Relaxed structures from a DFT study of an O vacancy near the interface of amorphous SiO2 on amorphous InGaZnO4 (model 2)

They can include metastable forms and reference structures, such as a clean host or a free molecule. Learned potentials proposed many of the starting structures, and made any amorphous part.

A periodic cell (Ga40In40O299Si70Zn40, charge +1, net moment 1 μB), relaxed in HSE06:
489
Lattice="11 11 0 -11 11 0 0 0 26.7144" pbc="T T T"
In -2.643 5.67 0.009
In -2.667 16.683 0.023
In 0.026 9.03 0.058
O 3.567 9.06 0.142
In 0.01 20.058 0.085
O -7.433 9.06 0.154
Zn -1.984 12.14 0.203
Zn 9.023 12.161 0.205
O -4.042 12.392 0.156
O 6.969 12.403 0.161
O -3.758 3.89 0.524
O -3.779 14.895 0.532
Zn -0.267 3.512 0.604
Zn -0.287 14.512 0.616
O -4.273 6.83 0.727
O 6.707 6.863 0.709
O -4.141 9.414 0.874
O 6.846 9.435 0.918
Zn -5.115 11.055 0.917
Zn 5.893 11.083 0.934
O -1.228 10.546 0.958
O 9.758 10.574 0.985
Ga -8.441 10.541 1.094
Ga 2.568 10.533 1.106
Zn 2.703 7.583 1.232
Zn 2.698 18.589 1.248
O -1.187 7.855 1.337
O -1.186 18.898 1.377
Zn 2.349 2.587 1.718
O 3.99 6.256 1.701
O -1.497 13.395 1.737
Zn 2.344 13.586 1.737
O 4 17.274 1.724
O -1.467 2.413 1.758
O 1.481 9.185 1.8
O -6.758 11.041 1.791
O 4.251 11.033 1.8
O 1.487 20.2 1.821
O 0.998 4.095 2.02
O -1.935 5.333 2.046
O 0.991 15.093 2.024
O -1.936 16.35 2.022
O -9.363 11.873 2.141
In -2.454 9.225 2.24
O 1.656 11.864 2.153
Zn -0.252 6.524 2.307
In 8.537 9.267 2.279
Zn -0.245 17.539 2.299
Zn -0.43 0.768 2.429
Zn -0.419 11.753 2.399
In -3.075 3.445 2.586
In -5.234 6.66 2.595
In 5.751 6.679 2.571
In -3.089 14.443 2.572
O 1.518 6.845 2.935
O 1.524 17.854 2.95
O -7.513 14.341 3.015
O 3.496 14.35 3.017
In 2.868 5.278 3.186
In 2.877 16.286 3.2
O -3.511 7.652 3.436
O 7.482 7.665 3.425
O -4.39 13.045 3.377
O 6.637 13.051 3.403
Ga -6.44 10.281 3.467
Ga 4.589 10.278 3.477
O -2.065 10.819 3.494
O 8.965 10.862 3.541
Ga 1.647 8.602 3.62
O -4.225 16.102 3.613
Ga 1.654 19.61 3.639
O -4.215 5.089 3.651
O -7.45 8.774 3.736
O 3.549 8.778 3.708
In 0.095 3.64 3.819
Ga -2.477 5.999 3.792
O -4.645 10.204 3.753
O 6.392 10.228 3.766
In 0.106 14.627 3.827
Ga -2.482 17.018 3.754
Zn -6.181 13.413 4.022
Zn 4.832 13.413 4.014
Zn -9.067 11.826 4.21
Zn 1.931 11.844 4.248
O 0.15 12.649 4.198
O 0.205 1.674 4.256
O -1.833 15.082 4.331
O -1.825 4.076 4.392
O 4.449 6.288 4.409
O -0.904 6.713 4.405
Ga -3.621 11.668 4.357
Ga 7.399 11.699 4.427
O 4.462 17.275 4.446
O -0.905 17.73 4.372
O -7.145 11.636 4.501
O 3.895 11.638 4.503
O 0.931 10.025 4.59
O 0.942 21.028 4.631
O 1.55 4.676 5.08
Zn -4.105 8.692 5.095
Zn 6.911 8.708 5.095
Zn -0.917 11.105 5.106
O 1.564 15.694 5.063
Zn 10.119 11.143 5.156
Ga -5.246 16.188 5.286
Ga 5.775 16.166 5.331
Ga 3.723 7.748 5.438
Ga -7.258 7.729 5.473
O 1.798 7.803 5.533
O -2.394 12.347 5.596
O -6.406 14.696 5.588
O 4.611 14.674 5.59
O 1.815 18.813 5.556
O 8.655 12.386 5.664
O 5.042 9.043 5.939
O -5.956 9.032 5.976
In 0.287 17.381 6.049
Ga 2.791 3.674 6.102
In 0.25 6.373 6.114
O -4.348 6.76 6.147
O 6.645 6.784 6.101
O -2.683 9.585 6.064
O 8.356 9.597 6.058
Ga 2.803 14.648 6.074
O -4.858 11.998 6.248
O 2.333 12.86 6.163
O 6.196 11.994 6.267
O -8.562 12.859 6.346
In -2.015 14.264 6.31
In -1.956 3.293 6.42
O -3.933 4.263 6.433
Ga 1.103 9.513 6.433
O -3.939 15.281 6.354
In -6.68 11.063 6.51
In 4.353 11.071 6.505
Ga 1.133 20.524 6.476
O -10.955 11.025 6.938
O -0.003 11.004 6.876
O 3.96 6.738 7.035
O -1.439 16.381 7.009
O -1.442 5.35 7.138
O 3.97 17.748 7.095
O 2.706 9.923 7.233
Zn -3.16 11.432 7.243
Zn -4.866 13.752 7.207
O -0.144 14.075 7.238
Ga -3.255 5.838 7.34
O -8.278 9.907 7.309
Zn 7.881 11.452 7.285
Ga 0.871 12.552 7.287
Zn 6.159 13.73 7.291
Ga -3.247 16.851 7.254
Ga 0.924 1.553 7.407
O -0.107 3.064 7.427
O -0.132 8.345 7.397
Zn -5.421 7.797 7.515
Zn 5.556 7.785 7.473
Ga -1.941 8.87 7.538
O -0.089 19.38 7.472
Ga -1.905 19.882 7.528
O 2.855 15.126 7.833
O 2.806 4.16 7.867
O -2.988 13.35 8.047
O 8.032 13.336 8.148
O 1.072 6.146 8.182
O 1.089 17.137 8.156
Ga 2.971 5.972 8.343
O -2.748 18.452 8.31
O -2.787 7.456 8.366
Zn -0.137 15.591 8.443
Ga 2.97 16.921 8.358
O -6.569 11.621 8.609
O 4.403 11.668 8.585
Zn 0.002 4.55 8.699
O -2.606 10.178 8.727
O 8.419 10.169 8.738
Zn -7.596 13.488 8.697
Zn 3.346 13.532 8.837
O 1.639 12.56 8.949
O -5.678 14.104 8.944
O 5.434 8.86 8.988
O -3.887 16.356 8.977
O -3.856 5.335 9.087
O -5.553 8.797 9.084
In 3.515 9.759 9.142
O -9.261 12.525 9.088
O 5.428 14.086 9.06
Ga 0.629 7.841 9.196
In -7.442 9.732 9.221
Ga 0.661 18.836 9.241
O 2.559 7.803 9.572
Ga -2.447 13.735 9.744
O 2.563 18.806 9.652
Ga -2.419 2.746 9.83
O 4.135 5.766 9.81
Ga -2.302 6.218 9.846
Ga -2.372 17.23 9.767
O 0.521 9.61 9.919
Zn -1.125 10.65 9.95
Ga -5.367 15.68 9.868
Ga 5.625 15.697 9.927
O 4.043 16.692 9.899
Zn 9.892 10.618 9.984
O -1.046 12.595 10.037
O -1.55 15.445 9.979
O -1.044 1.549 10.053
O 0.49 20.537 10.141
O -1.55 4.421 10.198
O -0.693 7.118 10.239
In -3.858 9.032 10.221
In 7.083 9.086 10.159
O -0.641 17.947 10.224
In -5.658 12.315 10.366
In 5.227 12.367 10.444
Ga 0.672 13.111 10.372
Ga 0.66 2.041 10.453
O 1.037 3.853 10.733
O 1.095 14.891 10.804
O -3.684 13.02 10.922
O 3.637 13.648 10.851
O 3.425 10.614 11.032
Ga 3.565 7.124 11.099
O -7.497 10.662 11.102
O -3.144 18.272 11.109
O -3.156 7.185 11.187
O 7.387 13.154 11.17
O -6.9 13.874 11.218
Ga 3.582 18.151 11.191
O 6.079 10.646 11.302
O -4.857 10.59 11.357
Zn -0.196 16.186 11.42
O -2.207 9.801 11.459
O 8.741 9.829 11.457
Ga 2.676 3.971 11.63
Ga 2.79 15.029 11.615
O -4.764 15.799 11.638
O 5.189 7.894 11.742
In 1.485 10.076 11.693
In -9.419 10.189 11.838
O 0.88 12.073 11.829
O 5.897 15.74 11.766
O -5.783 7.821 11.864
O 0.815 1.127 11.996
Zn -0.426 4.605 12.034
O 2.939 5.738 12.193
In -1.374 7.955 12.272
O 2.851 16.786 12.275
In -1.418 19.049 12.269
O -8.276 8.44 12.446
O 2.646 8.355 12.365
In 7.64 11.437 12.418
In -3.258 11.521 12.383
In 6.536 6.574 12.63
In 4.413 9.652 12.607
In -4.416 6.432 12.739
In -6.407 9.689 12.667
Zn -5.529 14.368 12.662
O -0.229 6.309 12.847
Zn 6.803 14.354 12.76
O -0.257 17.416 12.821
Zn 1.513 6.923 13.229
O 0.177 9.168 13.232
Zn 1.366 18.264 13.302
O 2.289 3.532 13.359
O -4.796 12.806 13.407
O 5.971 12.755 13.423
O 2.738 14.473 13.411
O 0.215 20.107 13.352
O -0.741 3.231 13.578
In 1.409 12.877 13.609
O -3.025 4.478 13.791
O -2.926 7.419 13.811
O 2.037 10.867 13.848
O -2.875 18.409 13.789
In 1.02 1.978 13.895
O -9.029 10.914 13.956
O -0.229 14.118 13.973
O -2.407 11.137 14.143
O 8.231 10.736 14.153
In 3.623 4.909 14.253
O -5.476 10.496 14.29
O 5.074 10.502 14.28
In 3.349 16.209 14.289
O -5.833 6.265 14.431
O 5.429 6.261 14.398
Si 0.925 9.888 14.504
Si 0.833 20.992 14.603
Si -1.861 3.751 14.667
Si 5.277 12.024 14.71
Si -5.313 12.032 14.755
O 2.366 6.42 15.017
O 3.82 12.705 15.149
O 2.073 17.624 15.118
O 10.672 10.981 15.16
O -6.762 12.594 15.234
O -0.096 10.824 15.327
Si -2.921 7.753 15.395
Si 9.142 10.447 15.411
Si -1.692 10.499 15.401
Si -2.719 18.609 15.398
O 1.581 8.828 15.503
O -1.826 8.901 15.546
O 8.452 13.491 15.455
Si -0.281 14.186 15.561
O 1.688 2.399 15.746
Si -5.803 7.282 15.733
O 4.175 8.214 15.664
O -7.044 8.315 15.671
O -1.744 19.854 15.69
O -1.125 4.62 15.85
Si 5.399 7.165 15.759
O -4.457 8.127 15.787
O 1.352 13.579 15.816
O 1.381 20.046 15.781
O -4.252 12.463 15.92
Si 2.648 7.723 15.951
O 6.8 7.902 15.996
O 6.198 12.234 16.025
O -1.62 13.428 16.076
O -2.113 17.316 16.125
Si 2.441 18.888 16.094
Si -7.805 13.35 16.194
Si 2.95 13.545 16.201
O 3.646 15.083 16.244
O 3.867 3.91 16.288
O -2.571 6.61 16.447
O -0.244 15.561 16.409
Si 7.702 12.537 16.534
O 8.552 11.178 16.709
Si -2.847 12.55 16.723
O -2.256 11.062 16.809
O 5.036 6.151 16.961
O -6.08 6.285 16.98
Si -1.632 5.496 17.118
Si -1.304 16.477 17.235
Si 4.621 15.777 17.437
O 2.503 7.515 17.53
Si -6.224 15.647 17.453
O -4.814 14.932 17.64
O 5.987 14.982 17.575
O -7.805 12.787 17.694
O 3.015 12.941 17.66
O 2.416 18.589 17.663
O 7.673 13.146 18.025
O -2.533 4.638 18.134
O -0.516 6.186 18.069
O -2.335 15.617 18.11
O -3.114 13.118 18.208
O -0.516 17.425 18.269
O 0.747 0.766 18.475
O 0.675 11.805 18.459
Si 7.287 14.626 18.496
Si -3.52 14.634 18.566
O 3.946 4.61 18.808
Si -8.953 12.728 18.819
O 3.805 15.711 18.797
Si 1.956 12.755 18.861
Si 2.558 7.873 19.097
O 1.467 3.176 19.236
Si 2.554 18.944 19.234
O -1.154 9.747 19.286
O 1.394 14.194 19.318
O -1.114 20.776 19.346
O 2.967 9.407 19.401
O -8.021 9.471 19.501
Si -0.173 6.516 19.632
Si -0.175 11.013 19.608
Si 10.858 11.06 19.642
O 1.119 7.475 19.686
Si -0.151 17.623 19.837
O 3.655 6.987 19.854
O 3.678 18.041 19.93
O 1.165 18.541 19.927
O 2.878 12.027 19.965
O -8.105 12.081 20.04
O 7.005 14.702 20.065
O -3.824 14.822 20.121
Si 3.845 5.436 20.198
Si 3.812 16.477 20.234
O -1.086 1.153 20.4
O 0.099 5.107 20.401
O -1.309 7.391 20.407
O -1.078 12.096 20.418
Si 2.558 10.531 20.497
O 0.085 16.158 20.511
Si 1.261 3.994 20.62
Si -1.711 8.944 20.622
O 0.964 10.453 20.621
Si -8.442 10.606 20.587
O -1.281 18.478 20.616
O -10.037 10.531 20.712
Si 1.231 15.026 20.703
Si -1.698 20.035 20.706
O 2.618 4.789 21.009
O 5.212 5.367 21
O -3.295 9.007 20.995
O 7.71 9.102 21.033
O 5.2 16.351 20.986
O 2.604 15.809 21.06
Si 6.413 15.389 21.399
Si -4.539 15.46 21.421
O 0.987 2.891 21.772
O 0.966 13.893 21.821
O -1.165 9.924 21.86
O 9.823 10.04 21.921
O 3.215 10.39 21.932
Si -1.591 11.535 21.856
Si 9.392 11.645 21.857
O -7.789 10.443 22.021
O -3.207 11.485 21.972
O 7.775 11.584 21.987
O -3.519 5.297 22.156
O -3.542 16.43 22.193
O -5.33 9.844 22.347
Si -3.74 9.956 22.263
Si 7.26 10.051 22.297
O -5.12 14.242 22.294
O 5.794 14.209 22.292
O 5.675 9.903 22.372
O -0.953 1.593 22.978
Si -6.572 10.587 23.042
Si 4.374 10.581 23.017
O -0.934 12.474 22.988
Si 0.496 2.299 23.184
Si 0.467 13.264 23.215
O -2.188 7.32 23.331
O -1.29 4.949 23.381
O -6.114 12.087 23.388
O 4.756 12.093 23.4
O -1.321 16.023 23.402
O -2.188 18.416 23.372
Si -2.689 5.774 23.456
Si -2.701 16.877 23.488
Si -5.693 13.611 23.636
Si 5.241 13.597 23.648
O -3.141 9.638 23.743
O 7.86 9.741 23.78
O -9.607 12.219 24.017
O 1.415 12.233 24.046
O 0.575 3.501 24.247
O -7.046 14.343 24.196
O 3.923 14.376 24.223
O 0.986 6.025 24.293
O 0.469 14.476 24.264
O 0.981 16.996 24.314
Si -2.107 8.556 24.375
O -7.063 9.907 24.407
O 3.86 9.87 24.356
Si -2.107 19.653 24.409
Si -0.159 4.899 24.501
Si -0.197 15.904 24.521
O -3.433 5.502 24.832
O 3.287 7.314 24.833
O -0.679 9.063 24.842
O 6.41 13.742 24.768
O -4.547 13.781 24.775
O 3.239 18.345 24.825
O -3.455 16.594 24.855
O -0.671 20.149 24.867
Si 2.1 6.372 25.409
Si -6.964 8.644 25.389
Si 4.037 8.647 25.377
Si 2.082 17.382 25.428
O -5.39 8.278 25.461
O 5.629 8.361 25.453
Si 1.211 1.273 25.642
Si 3.465 3.511 25.72
Si 1.225 12.278 25.671
O -2.81 8.029 25.776
Si 3.463 14.536 25.755
O -2.797 19.119 25.809
O 2.776 4.95 25.934
O -0.749 4.914 26.032
O 2.78 15.978 25.971
O -0.775 15.921 26.052
O -0.207 1.839 26.172
O -0.198 12.827 26.199
O -9.452 10.82 26.259
O 1.563 10.82 26.266
O -8.624 13.364 26.257
O 2.377 13.384 26.285
Si -4.655 13.846 26.389
Si 6.348 13.851 26.384
Si -4.224 8.172 26.538
Si 6.777 8.223 26.548
O 1.347 7.154 26.6
O 1.33 18.163 26.621
O -6.252 14.142 26.682
O 4.757 14.166 26.7

A periodic cell (Ga40In40O299Si70Zn40), relaxed in HSE06:
489
Lattice="11 11 0 -11 11 0 0 0 26.7144" pbc="T T T"
In -2.645 5.698 0.032
In 0.007 9.029 0.051
O 3.547 9.041 0.147
O -7.458 9.073 0.109
O -4.047 12.42 0.146
O 6.965 12.41 0.131
In -2.652 16.714 0.064
In 0.016 20.056 0.097
Zn -1.998 12.138 0.207
Zn 9.022 12.157 0.19
O -3.778 3.903 0.513
Zn -0.282 3.519 0.604
Zn -0.297 14.507 0.63
O -3.79 14.925 0.564
O -4.296 6.857 0.718
O 6.694 6.875 0.724
O -4.159 9.434 0.883
O 6.833 9.45 0.909
Zn -5.105 11.093 0.937
Zn 5.893 11.11 0.94
O -1.247 10.538 0.954
O 9.757 10.572 0.98
Ga -8.438 10.548 1.091
Ga 2.552 10.519 1.106
Zn 2.684 7.558 1.228
Zn 2.707 18.599 1.24
O -1.214 7.835 1.309
O -1.199 18.888 1.369
O -1.489 2.404 1.727
Zn 2.335 2.586 1.722
O 3.984 6.237 1.692
O -1.512 13.391 1.738
O 3.998 17.283 1.727
O 1.456 9.176 1.794
O -6.752 11.016 1.792
O 4.24 11.03 1.78
Zn 2.323 13.574 1.758
O 1.496 20.195 1.814
O 0.985 4.084 2.02
O -1.945 5.325 2.036
O 0.98 15.083 2.034
O -1.929 16.352 2.044
O 1.64 11.849 2.149
O -9.351 11.867 2.137
In -2.469 9.214 2.24
Zn -0.262 6.533 2.312
In 8.521 9.261 2.274
Zn -0.254 17.551 2.326
Zn -0.432 0.768 2.418
Zn -0.437 11.745 2.404
In -3.085 3.436 2.572
In -5.236 6.662 2.602
In 5.739 6.665 2.579
In -3.092 14.441 2.589
O 1.522 6.839 2.909
O 1.521 17.856 2.949
O -7.499 14.333 2.993
O 3.496 14.357 3.001
In 2.863 5.264 3.184
In 2.873 16.29 3.2
O -3.506 7.636 3.433
O 7.478 7.66 3.43
O -4.389 13.016 3.352
O 6.623 13.031 3.361
Ga -6.43 10.258 3.47
Ga 4.584 10.27 3.454
O -2.066 10.814 3.484
O 8.948 10.841 3.538
O -4.227 5.08 3.647
Ga 1.643 8.593 3.613
O -4.224 16.095 3.623
Ga 1.67 19.609 3.639
O -7.437 8.748 3.73
O 3.548 8.768 3.682
O 6.384 10.216 3.749
In 0.09 3.638 3.834
Ga -2.475 5.976 3.796
O -4.635 10.18 3.757
In 0.102 14.625 3.845
Ga -2.489 17.017 3.776
Zn -6.178 13.39 4.004
Zn 4.828 13.408 3.992
O 0.173 1.657 4.196
Zn -9.065 11.84 4.242
Zn 1.917 11.833 4.246
O 0.136 12.644 4.19
O -1.839 15.084 4.342
O -1.845 4.069 4.364
O 4.456 6.279 4.398
O -0.887 6.702 4.366
Ga -3.624 11.655 4.36
Ga 7.379 11.698 4.423
O -0.909 17.734 4.386
O -7.117 11.616 4.497
O 3.888 11.633 4.473
O 4.451 17.263 4.46
O 0.925 10.019 4.579
O 0.961 21.022 4.623
O 1.571 4.668 5.046
Zn -4.105 8.673 5.109
Zn 6.912 8.707 5.098
Zn -0.932 11.09 5.106
Zn 10.108 11.142 5.133
O 1.565 15.695 5.057
Ga -5.249 16.183 5.298
Ga 5.773 16.154 5.333
Ga 3.725 7.742 5.418
Ga -7.259 7.715 5.496
O 1.803 7.799 5.508
O -2.396 12.352 5.587
O 8.649 12.391 5.635
O -6.394 14.67 5.561
O 4.612 14.656 5.571
O 1.819 18.803 5.562
O 5.04 9.036 5.922
O -5.96 9.016 5.986
O -2.654 9.579 6.028
Ga 2.797 3.622 6.06
In 0.243 6.374 6.108
O -4.352 6.767 6.132
O 6.652 6.787 6.109
O 8.335 9.597 6.094
O 2.315 12.854 6.126
Ga 2.804 14.634 6.05
In 0.284 17.384 6.066
O -4.854 11.995 6.247
O 6.2 11.985 6.218
O -8.636 12.823 6.197
In -2.024 14.269 6.32
In -1.97 3.293 6.415
O -3.947 4.263 6.448
Ga 1.11 9.517 6.421
O -3.952 15.288 6.376
In -6.676 11.06 6.522
In 4.363 11.068 6.468
Ga 1.132 20.519 6.474
O -10.984 11 6.9
O -0.003 11.005 6.866
O -1.465 5.367 7.031
O 3.971 6.727 7.003
O -1.442 16.385 7.015
O 3.966 17.719 7.128
O 2.716 9.943 7.198
Zn -3.161 11.453 7.241
Zn -4.893 13.752 7.22
O -0.138 14.09 7.225
Ga 0.911 1.534 7.345
O -0.095 3.061 7.329
Ga -3.256 5.857 7.334
O -8.275 9.894 7.305
Zn 7.893 11.427 7.27
Ga 0.867 12.558 7.274
Zn 6.165 13.706 7.287
Ga -3.249 16.858 7.278
O -0.106 8.35 7.382
Zn -5.427 7.764 7.533
Zn 5.546 7.789 7.472
Ga -1.905 8.888 7.509
O -0.086 19.372 7.485
Ga -1.902 19.884 7.559
O 2.854 4.113 7.808
O 2.869 15.093 7.811
O -2.99 13.361 8.039
O 1.088 6.154 8.148
O 8.012 13.279 8.125
O 1.098 17.131 8.16
Ga 2.969 5.921 8.277
O -2.74 18.449 8.339
O -2.714 7.468 8.351
Ga 2.956 16.869 8.367
O 4.434 11.687 8.541
Zn -0.145 15.595 8.46
O -6.554 11.64 8.618
Zn 0.029 4.507 8.703
O -2.585 10.197 8.689
O 8.413 10.153 8.776
Zn 3.372 13.509 8.819
O 1.657 12.557 8.924
Zn -7.673 13.544 8.889
O 5.444 8.884 8.974
O -9.264 12.365 8.995
O -5.668 14.115 8.968
O -3.873 16.361 9.001
O -4.021 5.531 9.05
O -5.558 8.809 9.068
In 3.522 9.792 9.109
O 5.466 14.084 9.069
Ga 0.642 7.844 9.198
In -7.438 9.782 9.228
Ga 0.657 18.838 9.259
O 2.569 7.87 9.528
O 4.14 5.783 9.741
Ga -2.427 13.745 9.732
O 2.564 18.838 9.685
Ga -2.428 2.735 9.804
Ga -2.287 6.217 9.834
Ga -2.357 17.226 9.797
O -1.659 4.437 9.914
O 0.524 9.637 9.888
Zn -1.111 10.686 9.926
Ga -5.363 15.694 9.877
Ga 5.605 15.705 9.92
O -1.049 1.544 10.027
Zn 9.868 10.617 10.034
O -1.001 12.623 9.971
O -1.539 15.441 9.989
O 3.909 16.565 9.991
O 1.159 3.793 10.204
In -3.834 9.053 10.15
In 7.071 9.061 10.196
O -0.618 17.907 10.226
O 0.452 20.512 10.185
Ga 0.682 2.019 10.348
O -0.667 7.138 10.28
Ga 0.703 13.168 10.336
In -5.637 12.387 10.371
In 5.234 12.36 10.438
O 3.642 13.648 10.831
O 1.131 14.952 10.751
O -3.644 13 10.886
Ga 3.577 7.174 11.012
O 3.467 10.675 10.992
O -7.526 10.665 11.131
O -7.139 13.862 11.101
O -3.153 7.216 11.16
O 7.403 13.147 11.201
O -3.134 18.245 11.159
Ga 3.5 18.202 11.228
O -4.862 10.602 11.281
O 6.093 10.654 11.325
Ga 2.519 4.131 11.391
O -2.222 9.833 11.419
Zn -0.147 16.233 11.431
O 8.723 9.82 11.519
Ga 2.862 15.132 11.508
In 1.509 10.155 11.636
O 5.211 7.898 11.687
O -4.863 15.741 11.657
O -5.832 7.823 11.82
O 0.904 12.141 11.796
O 5.918 15.744 11.764
O 0.83 1.124 11.917
In -9.448 10.183 11.864
O 2.771 5.853 12.007
In -1.371 8.018 12.234
O 2.679 8.451 12.32
O 2.774 16.858 12.307
In -3.286 11.528 12.359
In -1.47 19.055 12.379
O -8.288 8.503 12.534
In 7.632 11.431 12.492
In 6.495 6.516 12.64
In -6.356 9.713 12.616
In 4.436 9.663 12.572
In -4.451 6.482 12.683
Zn -5.873 14.449 12.765
Zn 6.814 14.355 12.77
O -0.251 17.455 12.85
O 1.536 3.815 12.925
Zn -0.174 4.698 13.022
O -0.219 6.519 13.075
O 0.158 9.31 13.136
Zn 1.599 7.058 13.202
O -4.94 12.822 13.282
O 2.828 14.515 13.325
Zn 1.352 18.308 13.379
O 0.188 20.152 13.435
O 6.043 12.742 13.525
In 1.483 12.949 13.553
In 1.032 1.991 13.808
O -2.943 7.384 13.779
O 2.054 10.931 13.829
O -0.849 3.035 13.856
O -0.155 14.204 13.936
O -2.888 18.321 13.863
O -3.077 4.369 13.973
O -9.163 11.042 14.068
O -2.297 11.282 14.075
In 3.384 4.674 14.188
O -5.238 10.452 14.172
O 8.224 10.672 14.223
O 5.059 10.487 14.272
In 3.341 16.229 14.278
O -5.843 6.293 14.4
O 5.439 6.267 14.375
Si 0.937 9.931 14.439
Si -5.244 12.002 14.663
Si 5.262 11.991 14.749
Si 0.769 21.027 14.708
Si -1.997 3.59 14.883
O 2.348 6.344 14.996
O 3.808 12.713 15.125
O 2.103 17.647 15.174
O 2.169 2.925 15.267
O 1.576 8.764 15.33
Si -1.666 10.563 15.338
O -0.058 10.815 15.347
O -6.716 12.281 15.278
Si -2.89 7.757 15.351
O -1.866 8.971 15.432
O 10.593 10.916 15.373
Si 9.062 10.354 15.527
Si -0.225 14.252 15.523
Si -2.773 18.512 15.479
O 4.139 8.194 15.639
Si 5.348 7.118 15.731
Si -5.766 7.259 15.733
O -6.99 8.313 15.736
O 8.321 13.36 15.659
O -4.416 8.089 15.806
O -4.184 12.565 15.778
O 1.371 13.593 15.793
O -1.792 19.758 15.769
O 1.442 20.077 15.818
Si 2.619 7.677 15.893
O -1.188 4.486 15.998
O 6.753 7.825 16.076
O 6.073 12.125 16.15
Si -7.605 13.33 16.097
O -1.572 13.521 16.056
Si 2.486 18.91 16.144
Si 2.955 13.543 16.195
O 3.646 15.079 16.233
O -2.171 17.23 16.25
O -2.431 6.66 16.413
O -6.645 14.618 16.388
O -0.144 15.629 16.371
Si -2.818 12.631 16.647
O -2.248 11.134 16.738
Si 7.563 12.392 16.7
O 8.397 11.023 16.833
O 4.872 6.125 16.922
O -5.979 6.217 16.956
Si -1.698 5.468 17.183
Si -1.195 16.472 17.283
O -8.185 12.677 17.425
O 2.386 7.559 17.476
Si -6.034 15.628 17.479
Si 4.56 15.77 17.464
O 3.018 12.941 17.655
O -4.494 15.335 17.745
O 2.47 18.623 17.72
O 5.808 14.854 17.812
O -2.745 4.664 18.099
O -3.152 13.164 18.136
O -0.587 6.078 18.182
O 7.575 13.064 18.163
O -1.997 15.509 18.293
O -0.419 17.493 18.262
O 0.565 0.781 18.447
O 0.682 11.788 18.448
Si 7.207 14.564 18.594
Si -3.33 14.685 18.641
Si -9.125 12.74 18.705
O 3.607 15.875 18.731
O 4.08 4.434 18.8
Si 1.971 12.723 18.862
Si 2.546 7.803 19.054
O 1.358 3.201 19.165
O -1.166 9.734 19.285
Si 2.57 18.998 19.289
O 2.994 9.312 19.438
O 1.429 14.156 19.355
O -1.154 20.745 19.386
O -8.002 9.527 19.531
Si -0.171 10.992 19.592
Si -0.182 6.478 19.707
O 3.656 6.852 19.708
O 1.127 7.41 19.699
Si 10.778 11.055 19.664
Si -0.109 17.652 19.848
O 2.898 11.954 19.933
O -8.167 12.146 19.868
O 3.663 18.101 20.047
O 1.167 18.622 19.972
Si 3.891 5.327 20.135
O 7.126 14.641 20.188
O -3.693 14.772 20.199
Si 3.789 16.515 20.216
O -1.057 12.088 20.404
O 9.83 12.137 20.424
O 0.104 5.091 20.509
O -1.296 7.392 20.465
Si 2.564 10.467 20.488
Si -8.454 10.713 20.541
O 0.16 16.184 20.502
Si 1.255 3.952 20.605
Si -1.711 8.945 20.635
O 0.966 10.403 20.589
O -1.279 18.45 20.638
O -10.048 10.599 20.695
Si 1.271 15.021 20.719
Si -1.716 20.001 20.75
O 5.251 16.317 20.788
O 2.654 4.692 20.945
O 5.249 5.318 20.962
O -3.299 9.013 20.991
O 7.695 9.064 21.085
O 2.655 15.785 21.096
Si -4.507 15.424 21.436
Si 6.406 15.4 21.412
O 0.996 2.819 21.733
Si -1.59 11.545 21.842
O 0.976 13.906 21.845
O -1.166 9.935 21.862
O 9.815 10.026 21.947
O 3.193 10.364 21.942
O -3.207 11.5 21.936
Si 9.354 11.625 21.891
O -7.766 10.686 21.967
O 7.74 11.556 22.03
O -3.605 5.359 22.209
Si -3.757 9.979 22.24
O -3.572 16.424 22.248
O -5.352 9.881 22.297
Si 7.232 10.022 22.337
O -5.12 14.203 22.291
O 5.697 14.276 22.304
O 5.648 9.873 22.401
O -0.968 1.582 22.989
Si -6.575 10.627 23.027
Si 4.349 10.577 23.026
O -0.943 12.487 22.975
Si 0.488 2.282 23.166
Si 0.46 13.267 23.227
O -2.211 7.351 23.341
O -1.34 4.968 23.381
O 4.742 12.098 23.365
O -1.327 16.021 23.418
O -2.193 18.413 23.389
Si -2.725 5.812 23.483
O -6.046 12.065 23.515
Si -2.706 16.875 23.522
O -3.168 9.671 23.725
Si -5.669 13.616 23.664
Si 5.193 13.607 23.651
O 7.844 9.73 23.815
O -9.61 12.222 24.013
O 1.398 12.225 24.055
O 0.554 3.516 24.188
O -7.039 14.343 24.188
O 3.867 14.352 24.242
O 0.959 6.031 24.272
O -7.138 9.839 24.302
O 0.456 14.468 24.284
O 0.98 16.985 24.321
Si -2.132 8.596 24.373
O 3.847 9.895 24.383
Si -2.113 19.646 24.433
Si -0.187 4.903 24.481
Si -0.202 15.901 24.538
O 3.262 7.329 24.807
O -0.7 9.102 24.832
O 6.375 13.761 24.754
O -4.523 13.855 24.788
O 3.257 18.299 24.832
O -3.453 5.547 24.866
O -3.442 16.605 24.899
O -0.676 20.141 24.88
Si 2.079 6.38 25.384
O -5.397 8.329 25.442
Si -6.983 8.638 25.354
Si 4.02 8.648 25.38
Si 2.079 17.366 25.44
O 5.611 8.353 25.453
Si 1.207 1.28 25.639
Si 3.46 3.521 25.71
Si 1.204 12.265 25.681
O -2.83 8.082 25.775
Si 3.434 14.517 25.78
O -2.809 19.117 25.828
O 2.765 4.961 25.902
O -0.762 4.908 26.016
O 2.755 15.959 26.002
O -0.774 15.923 26.069
O -0.212 1.851 26.152
O 2.371 2.376 26.242
O -0.217 12.819 26.202
O -9.456 10.831 26.256
O 1.544 10.803 26.265
O 2.355 13.364 26.304
Si -4.653 13.885 26.402
Si 6.336 13.861 26.375
Si -4.245 8.203 26.535
O 1.33 7.156 26.579
Si 6.758 8.228 26.554
O 1.331 18.166 26.62
O -6.257 14.162 26.676
O 4.742 14.152 26.705
